Relaxed surfaces of Zr4RuSi4 (C2/m)

Miller indices refer to the conventional cell with roughly a = 9.9 Å, b = 3.8 Å, c = 8.6 Å, beta = 108.8°. A slab's termination, or an adsorbate's site, needn't be the most stable one. Unless it was free, the lattice is the bulk crystal's, which may come from another functional.

A (001) slab (2 Ru, 8 Si and 8 Zr atoms), relaxed in r2SCAN with the first 7 atoms held:
18
Lattice="3.8062 0 0 -1.9031 4.9402 0 0 0 29.5335" pbc="T T F"
Ru 1.903 3.501 12.548
Zr 1.903 0.621 13.825
Si 0 2.729 13.765
Si 0 1.297 15.711
Zr 1.903 3.488 15.709
Zr 1.903 0.634 17.597
Si 0 2.825 17.594
Si 0 4.32 7.418
Zr 0 1.417 7.641
Zr 1.903 3.522 9.347
Si 1.903 0.762 9.384
Zr 0 1.435 11.266
Si 0 4.268 11.326
Zr 1.903 3.496 19.444
Si 0 1.375 19.538
Ru 1.903 0.606 20.823
Zr 0 2.699 21.927
Si 1.903 4.667 22.003

A (001) slab (2 Ru, 8 Si and 8 Zr atoms), relaxed in r2SCAN:
18
Lattice="3.8062 0 0 -1.9031 4.9402 0 0 0 29.5344" pbc="T T F"
Si 1.903 3.485 7.418
Zr 0 1.464 7.654
Si 1.903 2.231 9.445
Zr 0 4.325 9.35
Ru 0 1.433 10.663
Si 1.903 0.667 11.882
Zr 1.903 3.487 11.946
Zr 0 1.423 13.828
Si 0 4.177 13.824
Si 1.903 0.763 15.71
Zr 1.903 3.518 15.706
Zr 0 1.454 17.589
Si 0 4.274 17.652
Ru 1.903 3.507 18.872
Si 0 2.709 20.09
Zr 1.903 0.615 20.184
Zr 1.903 3.476 21.88
Si 0 1.455 22.116

A (20-1) slab (3 Ru, 12 Si and 12 Zr atoms), relaxed in r2SCAN:
27
Lattice="3.8062 0 0 1.9031 8.4635 0 0 0 28.3515" pbc="T T F"
Si 3.806 7.328 7.5
Zr 1.903 5.481 7.835
Si 1.903 2.562 8.418
Zr 3.806 0.54 8.533
Ru 3.806 3.651 9.279
Zr 3.806 6.702 10.192
Si 1.903 4.62 10.444
Zr 1.903 1.885 11.102
Si 1.903 8.375 11.246
Si 1.903 6.172 12.301
Zr 3.806 4.171 12.474
Si 3.806 1.436 13.139
Zr 3.806 7.835 13.403
Ru 1.903 2.427 14.176
Zr 1.903 5.483 14.949
Si 3.806 3.419 15.212
Zr 3.806 0.684 15.878
Si 3.806 7.146 16.05
Si 3.806 4.943 17.106
Zr 1.903 2.969 17.249
Si 1.903 0.234 17.908
Zr 1.903 6.616 18.159
Ru 3.806 1.204 19.073
Zr 3.806 4.315 19.818
Si 1.903 2.293 19.934
Zr 3.806 7.837 20.516
Si 1.903 5.99 20.851

A (112) slab (5 Ru, 20 Si and 20 Zr atoms), relaxed in r2SCAN:
45
Lattice="5.2941 0 0 0.0495 11.5594 0 0 0 26.2919" pbc="T T F"
Si 1.397 10.49 7.528
Si 2.801 4.054 7.575
Zr 2.632 1.387 7.936
Zr 4.145 6.539 8.109
Ru 1.458 8.256 8.27
Si 5.242 0.724 8.352
Si 1.497 5.847 8.419
Zr 3.95 9.852 8.358
Zr 0.034 3.463 8.451
Si 5.243 8.137 10.067
Si 1.339 1.695 10.258
Zr 2.694 4.101 10.43
Zr 1.351 10.54 10.375
Ru 0.042 5.799 10.499
Zr 2.558 7.396 10.738
Zr 3.94 1.029 10.94
Si 3.906 9.835 11.066
Si 0.041 3.486 11.22
Si 3.956 5.575 12.472
Zr 5.327 8.034 12.813
Si 0.05 10.793 12.788
Zr 1.318 1.652 13.005
Ru 3.951 3.279 13.146
Zr 1.289 4.906 13.287
Si 2.607 7.324 13.504
Zr 2.624 10.084 13.479
Si 3.946 0.983 13.82
Si 2.566 3.072 15.072
Si 4.045 8.282 15.226
Zr 3.961 5.529 15.352
Zr 0.099 10.722 15.554
Ru 2.565 0.759 15.793
Zr 5.207 2.457 15.862
Zr 1.306 7.577 15.916
Si 1.269 4.863 16.034
Si 2.708 9.98 16.225
Zr 2.573 3.095 17.841
Si 1.11 0.711 17.873
Si 2.66 5.834 17.94
Zr 4.001 8.265 17.934
Ru 1.199 9.861 18.022
Zr 3.756 0.019 18.182
Zr 5.269 5.171 18.356
Si 5.1 2.504 18.717
Si 1.26 7.627 18.763

A (11-2) slab (8 Ru, 32 Si and 32 Zr atoms), relaxed in r2SCAN:
72
Lattice="10.2091 0 0 0.134 10.5874 0 0 0 26.4242" pbc="T T F"
Ru 7.21 9.223 7.787
Si 9.14 0.186 7.902
Si 9.421 5.598 7.906
Si 4.18 1.314 8.518
Zr 1.777 5.356 8.545
Si 4.32 6.593 8.516
Zr 1.616 0.056 8.577
Zr 9.793 2.788 8.831
Zr 9.842 8.146 8.82
Si 2.313 2.713 9.06
Zr 7.046 6.658 9.117
Si 2.419 8.024 9.073
Zr 6.886 1.219 9.162
Zr 4.71 4.034 9.447
Zr 4.905 9.332 9.375
Si 7.434 3.927 9.753
Si 7.63 9.26 9.999
Ru 9.387 5.256 10.337
Ru 9.356 0.055 10.403
Si 1.054 1.478 10.837
Si 1.077 6.731 10.805
Zr 3.796 1.373 11.307
Zr 3.864 6.655 11.289
Si 6.235 2.641 11.448
Si 6.317 7.901 11.467
Zr 1.701 4.08 11.591
Zr 1.755 9.372 11.574
Zr 8.949 2.631 11.945
Zr 9.045 7.918 11.983
Si 4.41 4.096 12.133
Si 4.473 9.385 12.1
Zr 6.871 5.321 12.229
Zr 6.781 0.055 12.26
Si 9.649 5.274 12.721
Si 9.705 10.573 12.78
Ru 1.239 1.376 13.228
Ru 1.323 6.672 13.196
Si 3.201 8.062 13.644
Si 3.122 2.774 13.703
Zr 5.9 2.727 14.196
Zr 5.991 7.994 14.164
Si 8.361 3.952 14.291
Si 8.432 9.251 14.324
Zr 3.726 0.13 14.441
Zr 3.822 5.417 14.479
Zr 0.861 3.968 14.833
Zr 0.941 9.264 14.85
Si 6.454 0.147 14.957
Si 6.536 5.408 14.976
Zr 8.907 1.393 15.135
Zr 8.975 6.675 15.117
Si 1.485 1.317 15.619
Si 1.508 6.57 15.587
Ru 3.415 7.993 16.021
Ru 3.384 2.792 16.088
Si 5.275 9.376 16.425
Si 5.337 4.121 16.671
Zr 8.061 4.015 16.977
Zr 8 9.303 17.05
Zr 5.725 1.391 17.307
Zr 5.885 6.829 17.262
Si 0.143 0.025 17.351
Si 0.249 5.335 17.364
Zr 2.978 5.261 17.593
Zr 3.063 10.489 17.604
Zr 0.946 7.992 17.847
Si 8.451 1.455 17.908
Zr 0.785 2.693 17.88
Si 8.591 6.734 17.906
Si 3.351 2.45 18.518
Si 3.631 7.863 18.522
Ru 5.695 9.412 18.637

A (111) slab (8 Ru, 32 Si and 32 Zr atoms), relaxed in r2SCAN:
72
Lattice="5.2941 0 0 -2.6374 18.8066 0 0 0 27.4021" pbc="T T F"
Zr 1.52 13.234 8.03
Ru -1.17 14.853 7.981
Si 0.193 10.709 8.097
Si 1.458 1.362 8.166
Zr 2.843 3.764 8.153
Si -1.153 12.59 8.404
Si 0.209 3.352 8.55
Zr 3.991 1.057 9.138
Zr 2.687 10.41 9.109
Zr -1.41 17.693 9.132
Zr -0.06 8.319 9.194
Si 2.404 15.429 9.349
Si 3.876 5.967 9.35
Si 2.511 7.824 9.833
Si 1.156 17.299 9.874
Zr 1.163 5.395 10.303
Zr -0.193 14.807 10.315
Ru 2.655 13.268 10.438
Ru 3.995 3.827 10.508
Zr 1.321 2.161 10.902
Zr 0.014 11.566 10.851
Si 3.952 9.204 11.354
Si 2.631 18.613 11.355
Si 3.955 1.781 11.815
Si 2.657 11.216 11.766
Zr 3.913 6.577 12.119
Zr 2.595 15.992 12.129
Zr 1.256 8.759 12.203
Zr -0.08 18.145 12.218
Si 1.273 13.522 12.419
Si 2.574 4.144 12.452
Si 1.207 6.109 12.985
Si -0.109 15.509 13.002
Zr -0.097 3.707 13.424
Zr -1.381 13.115 13.4
Ru 2.561 2.108 13.715
Ru 1.285 11.501 13.687
Zr -0.067 0.494 14.002
Zr -1.351 9.902 13.978
Si 2.64 7.5 14.417
Si 1.317 16.906 14.4
Si 2.573 0.088 14.983
Si 1.273 9.465 14.95
Zr 2.59 4.85 15.199
Zr 1.289 14.271 15.184
Zr -0.067 7.032 15.283
Zr -1.386 16.423 15.274
Si 1.189 2.393 15.636
Si -0.109 11.828 15.588
Si -0.105 4.405 16.048
Si -1.422 13.803 16.047
Zr 2.525 11.448 16.5
Zr 3.832 2.043 16.551
Ru -0.149 9.782 16.894
Ru 1.191 0.341 16.964
Zr 2.683 8.214 17.099
Zr 1.402 17.608 17.087
Si 0.053 15.116 17.528
Si 1.336 5.785 17.569
Si -0.03 7.642 18.052
Si -1.195 16.987 18.053
Zr 3.906 5.291 18.208
Zr 1.159 3.199 18.293
Zr -0.145 12.552 18.264
Zr 2.619 14.723 18.27
Si 3.637 10.257 18.852
Si 5 1.019 18.998
Zr 1.003 9.845 19.25
Si 2.388 12.247 19.236
Si 3.653 2.9 19.305
Zr 2.326 0.375 19.372
Ru 2.379 17.563 19.422
